Relaxed structures: R-3m KNdTe2(10-11) on R3m InSe(0001)

4 cells of KNdTe2(10-11) on 11 of InSe(0001), with [2-31-1] along [41-50]; the film is strained by +3.1% and −1.1% in the plane and −0.9% along its normal. The learned potential PET-MAD placed the film on the substrate, for up to three pairs of terminations. DFT then relaxed up to 6 Å on each side of the interface, with the rest of the substrate held and the rest of the film rigid, and the same atoms of each slab alone.

The interface (66 In, 24 K, 24 Nd, 66 Se and 48 Te atoms), relaxed in r2SCAN+rVV10:
228
Lattice="-2.011 10.4495 0 -14.077 -3.4832 0 0 0 61.44" pbc="T T F"
Se -14.072 -3.477 6.609
Se -12.061 0.006 6.609
Se -8.039 0.006 6.609
Se -4.017 0.006 6.609
Se -14.072 3.489 6.609
Se -10.05 3.489 6.609
Se -6.028 3.489 6.609
Se -2.006 3.489 6.609
Se -12.061 6.972 6.609
Se -8.039 6.972 6.609
Se -4.017 6.972 6.609
In -14.072 -1.155 7.883
In -10.05 -1.155 7.883
In -6.028 -1.155 7.883
In -12.061 2.328 7.883
In -8.039 2.328 7.883
In -4.017 2.328 7.883
In -14.072 5.812 7.883
In -10.05 5.812 7.883
In -6.028 5.812 7.883
In -2.006 5.812 7.883
In -4.017 9.295 7.883
In -14.077 -1.161 10.678
In -10.055 -1.161 10.678
In -6.033 -1.161 10.678
In -12.066 2.322 10.678
In -8.044 2.322 10.678
In -4.022 2.322 10.678
In -14.077 5.805 10.678
In -10.055 5.805 10.678
In -6.033 5.805 10.678
In -2.011 5.805 10.678
In -4.022 9.288 10.678
Se -12.066 0 11.949
Se -8.044 0 11.949
Se -4.022 0 11.949
Se 0 0 11.949
Se -14.077 3.483 11.949
Se -10.055 3.483 11.949
Se -6.033 3.483 11.949
Se -2.011 3.483 11.949
Se -12.066 6.966 11.949
Se -8.044 6.966 11.949
Se -4.022 6.966 11.949
Se -14.077 -1.161 15.053
Se -10.055 -1.161 15.053
Se -6.033 -1.161 15.053
Se -12.066 2.322 15.053
Se -8.044 2.322 15.053
Se -4.022 2.322 15.053
Se -14.077 5.805 15.053
Se -10.055 5.805 15.053
Se -6.033 5.805 15.053
Se -2.011 5.805 15.053
Se -4.022 9.288 15.053
In -12.066 -2.322 16.323
In -14.077 1.161 16.323
In -10.055 1.161 16.323
In -6.033 1.161 16.323
In -2.011 1.161 16.323
In -12.066 4.644 16.323
In -8.044 4.644 16.323
In -4.022 4.644 16.323
In -10.055 8.127 16.323
In -6.033 8.127 16.323
In -2.011 8.127 16.323
In -12.066 -2.322 19.11
In -14.077 1.161 19.11
In -10.055 1.161 19.11
In -6.033 1.161 19.11
In -2.011 1.161 19.11
In -12.066 4.644 19.11
In -8.044 4.644 19.11
In -4.022 4.644 19.11
In -10.055 8.127 19.11
In -6.033 8.127 19.11
In -2.011 8.127 19.11
Se -14.077 -1.161 20.381
Se -10.055 -1.161 20.381
Se -6.033 -1.161 20.381
Se -12.066 2.322 20.381
Se -8.044 2.322 20.381
Se -4.022 2.322 20.381
Se -14.077 5.805 20.381
Se -10.055 5.805 20.381
Se -6.033 5.805 20.381
Se -2.011 5.805 20.381
Se -4.022 9.288 20.381
Se -12.066 -2.322 23.485
Se -14.077 1.161 23.485
Se -10.055 1.161 23.485
Se -6.033 1.161 23.485
Se -2.011 1.161 23.485
Se -12.066 4.644 23.485
Se -8.044 4.644 23.485
Se -4.022 4.644 23.485
Se -10.055 8.127 23.485
Se -6.033 8.127 23.485
Se -2.011 8.127 23.485
In -6.033 3.482 24.732
In -12.066 6.973 24.714
In -4.02 6.968 24.747
In -12.065 0.001 24.764
In -8.043 0.003 24.754
In -4.024 -0.003 24.768
In 0 0 24.755
In -14.082 3.484 24.752
In -10.052 3.48 24.755
In -2.008 3.483 24.758
In -8.047 6.963 24.772
In -8.076 -0.004 27.546
In -14.107 3.461 27.536
In -10.016 3.462 27.549
In -6.064 3.471 27.501
In -1.952 3.472 27.548
In -12.056 7.004 27.466
In -4.041 7.019 27.534
In -12.074 0.039 27.568
In -4.01 -0.021 27.569
In -8.039 6.949 27.58
In -2.017 10.442 27.555
Se -12.066 4.672 28.708
Se -4.022 4.652 28.735
Se -12.051 -2.324 28.809
Se -6.036 1.165 28.805
Se -2.012 1.159 28.836
Se -8.027 4.617 28.847
Se -10.073 8.127 28.817
Se -2.014 8.13 28.839
Se -14.073 1.182 28.863
Se -10.054 1.161 28.858
Se -6.041 8.11 28.858
K -4.221 2.778 31.455
K -12.229 6.441 31.482
Te -3.864 -0.47 32.226
Te -11.929 3.032 32.206
Te -0.851 2.975 32.211
Te -8.892 6.492 32.234
Nd -12.191 0.226 33.446
Nd -9.169 3.65 33.449
Nd -1.104 0.15 33.461
Nd -6.143 7.172 33.45
Te -12.043 -2.908 34.24
Te -9.09 0.564 34.246
Te -6.019 4.039 34.224
Te -3.045 7.52 34.259
K -5.6 0.693 35.083
K -13.639 4.186 35.078
K -2.481 4.232 35.119
K -10.514 7.73 35.144
Te -13.084 0.918 36.281
Te -2.013 0.92 36.273
Te -10.059 4.405 36.272
Te -7.046 7.879 36.28
Nd -13.041 -2.143 37.192
Nd -10.025 1.34 37.192
Nd -7.008 4.824 37.192
Nd -3.992 8.307 37.192
Te -9.997 -1.734 38.199
Te -6.98 1.749 38.199
Te -15.024 5.232 38.199
Te -3.964 5.232 38.199
K -6.502 -1.479 39.139
K -14.546 2.005 39.139
K -3.485 2.005 39.139
K -11.529 5.488 39.139
Te -14.073 -1.221 40.078
Te -11.056 2.262 40.078
Te -8.04 5.745 40.078
Te -5.023 9.228 40.078
Nd -11.023 -0.809 41.084
Nd -8.006 2.674 41.084
Nd -4.99 6.157 41.084
Nd -1.973 9.64 41.084
Te -7.978 -0.401 42.09
Te -4.962 3.082 42.09
Te -13.006 6.566 42.09
Te -1.945 6.566 42.09
K -4.483 -0.145 43.031
K -12.527 3.338 43.031
K -1.467 3.338 43.031
K -9.511 6.821 43.031
Te -12.054 0.113 43.97
Te -0.994 0.112 43.97
Te -9.038 3.596 43.97
Te -6.021 7.079 43.97
Nd -12.021 -2.959 44.976
Nd -9.004 0.524 44.976
Nd -5.988 4.008 44.976
Nd -2.971 7.491 44.976
Te -5.96 0.933 45.983
Te -14.004 4.416 45.983
Te -2.943 4.416 45.983
Te -10.987 7.899 45.983
K -13.525 1.189 46.923
K -2.465 1.189 46.923
K -10.509 4.672 46.923
K -7.492 8.155 46.923
Te -13.052 -2.037 47.862
Te -10.036 1.446 47.862
Te -7.019 4.929 47.862
Te -4.003 8.412 47.862
Nd -10.002 -1.625 48.868
Nd -6.986 1.858 48.868
Nd -15.029 5.341 48.868
Nd -3.969 5.341 48.868
Te -6.917 -1.217 49.846
Te -14.961 2.266 49.846
Te -3.907 2.255 49.836
Te -11.951 5.738 49.836
K -14.465 -0.999 50.986
K -11.521 2.439 50.956
K -8.432 5.967 50.986
K -5.488 9.405 50.956
Te -10.927 -0.846 51.849
Te -4.894 6.12 51.849
Te -7.985 2.636 51.91
Te -1.952 9.602 51.91
Nd -4.826 3.042 52.721
Nd -12.87 6.526 52.721
Nd -7.812 -0.512 52.778
Nd -1.779 6.455 52.778
Te -5.015 0.181 53.969
Te -2.021 3.612 53.974
Te -13.059 3.664 53.969
Te -10.065 7.095 53.974
K -1.72 0.36 54.721
K -9.764 3.843 54.721

The strained slab of R-3m KNdTe2(10-11) alone (24 K, 24 Nd and 48 Te atoms), relaxed in r2SCAN+rVV10:
96
Lattice="-2.011 10.4495 0 -14.077 -3.4832 0 0 0 38.4" pbc="T T F"
K -4.142 2.828 7.562
K -12.186 6.311 7.562
Te -3.858 -0.448 8.358
Te -11.902 3.036 8.359
Te -0.838 2.991 8.357
Te -8.882 6.475 8.357
Nd -12.192 0.243 9.619
Nd -1.113 0.18 9.633
Nd -9.157 3.663 9.633
Nd -6.159 7.209 9.619
Te -12.027 -2.902 10.373
Te -9.085 0.575 10.424
Te -5.994 4.064 10.373
Te -3.052 7.541 10.424
K -5.58 0.714 11.234
K -13.624 4.198 11.236
K -2.461 4.25 11.278
K -10.505 7.733 11.277
Te -13.069 0.927 12.456
Te -1.996 0.934 12.453
Te -10.04 4.418 12.453
Te -7.036 7.894 12.456
Nd -13.017 -2.137 13.365
Nd -10.001 1.346 13.365
Nd -6.984 4.83 13.365
Nd -3.968 8.313 13.365
Te -9.973 -1.728 14.371
Te -6.956 1.755 14.371
Te -15 5.238 14.371
Te -3.94 5.238 14.371
K -6.478 -1.473 15.312
K -14.522 2.011 15.312
K -3.461 2.011 15.312
K -11.505 5.494 15.312
Te -14.049 -1.215 16.251
Te -11.032 2.268 16.251
Te -8.016 5.751 16.251
Te -4.999 9.234 16.251
Nd -10.999 -0.803 17.257
Nd -7.982 2.68 17.257
Nd -4.966 6.163 17.257
Nd -1.949 9.646 17.257
Te -7.954 -0.395 18.263
Te -4.937 3.088 18.263
Te -12.982 6.572 18.263
Te -1.921 6.572 18.263
K -4.459 -0.139 19.204
K -12.503 3.344 19.204
K -1.443 3.344 19.204
K -9.487 6.827 19.204
Te -12.03 0.118 20.143
Te -0.97 0.118 20.143
Te -9.014 3.602 20.143
Te -5.997 7.085 20.143
Nd -11.996 -2.953 21.149
Nd -8.98 0.531 21.149
Nd -5.963 4.014 21.149
Nd -2.947 7.497 21.149
Te -5.935 0.939 22.155
Te -13.979 4.422 22.155
Te -2.919 4.422 22.155
Te -10.963 7.905 22.155
K -13.501 1.195 23.096
K -2.441 1.195 23.096
K -10.485 4.678 23.096
K -7.468 8.161 23.096
Te -13.028 -2.031 24.035
Te -10.011 1.452 24.035
Te -6.995 4.935 24.035
Te -3.978 8.418 24.035
Nd -9.978 -1.619 25.041
Nd -6.961 1.864 25.041
Nd -15.005 5.347 25.041
Nd -3.945 5.347 25.041
Te -6.893 -1.211 26.019
Te -14.937 2.272 26.019
Te -3.882 2.261 26.008
Te -11.926 5.744 26.008
K -11.497 2.445 27.129
K -5.464 9.411 27.129
K -14.441 -0.993 27.159
K -8.408 5.973 27.159
Te -10.903 -0.84 28.022
Te -4.87 6.126 28.022
Te -7.961 2.642 28.083
Te -1.928 9.608 28.083
Nd -4.802 3.048 28.893
Nd -12.846 6.532 28.893
Nd -7.788 -0.506 28.95
Nd -1.755 6.461 28.95
Te -4.991 0.187 30.142
Te -1.997 3.618 30.146
Te -13.035 3.67 30.142
Te -10.041 7.101 30.146
K -1.696 0.366 30.894
K -9.74 3.849 30.894
